Relaxed crystal structures

CaLaNiO4 (I4mm), relaxed in r2SCAN+U:
{"group": "I4mm", "cell": {"a": 3.79, "c": 12.064}, "sites": [["La", "2a", 0, 0, 0.362], ["Ca", "2a", 0, 0, 0.6408], ["Ni", "2a", 0, 0, 0.0089], ["O", "4b", 0, 0.5, 0.0045], ["O", "2a", 0, 0, 0.1717], ["O", "2a", 0, 0, 0.8355]]}

La3NiO6 (C2/m), relaxed in r2SCAN+U:
{"group": "C2/m", "cell": {"a": 12.73, "b": 3.876, "c": 6.57, "beta": 95.35}, "sites": [["La", "4i", 0.2349, 0, 0.752], ["La", "2d", 0, 0.5, 0.5], ["Ni", "2a", 0, 0, 0], ["O", "4i", 0.1499, 0, 0.0794], ["O", "4i", 0.0298, 0, 0.7344], ["O", "4i", 0.6798, 0, 0.5636]]}

La2BeNiO6 (Fm-3m), relaxed in r2SCAN+U:
{"group": "Fm-3m", "cell": {"a": 7.467}, "sites": [["La", "8c", 0.25, 0.25, 0.25], ["Be", "4a", 0, 0, 0], ["Ni", "4b", 0.5, 0.5, 0.5], ["O", "24e", 0.2495, 0, 0]]}

Y2BeNiO6 (Fm-3m), relaxed in r2SCAN+U:
{"group": "Fm-3m", "cell": {"a": 7.222}, "sites": [["Y", "8c", 0.25, 0.25, 0.25], ["Be", "4a", 0, 0, 0], ["Ni", "4b", 0.5, 0.5, 0.5], ["O", "24e", 0.2482, 0, 0]]}

CaLa2NiO6 (P21/c), relaxed in r2SCAN+U:
{"group": "P2_1/n", "cell": {"a": 5.618, "b": 5.695, "c": 7.984, "beta": 89.2}, "sites": [["La", "4e", 0.9886, 0.0425, 0.2495], ["Ca", "2b", 0.5, 0, 0], ["Ni", "2c", 0, 0.5, 0], ["O", "4e", 0.0877, 0.4755, 0.2262], ["O", "4e", 0.7338, 0.3098, 0.0453], ["O", "4e", 0.1855, 0.2315, 0.9498]]}

La4Ni3O12 (R-3), relaxed in r2SCAN+U:
{"group": "R-3", "cell": {"a": 5.341, "c": 26.215}, "sites": [["La", "6c", 0, 0, 0.2901], ["La", "6c", 0, 0, 0.1283], ["Ni", "3a", 0, 0, 0], ["Ni", "6c", 0, 0, 0.4197], ["O", "18f", 0.1977, 0.3293, 0.0416], ["O", "18f", 0.4792, 1.0048, 0.121]]}
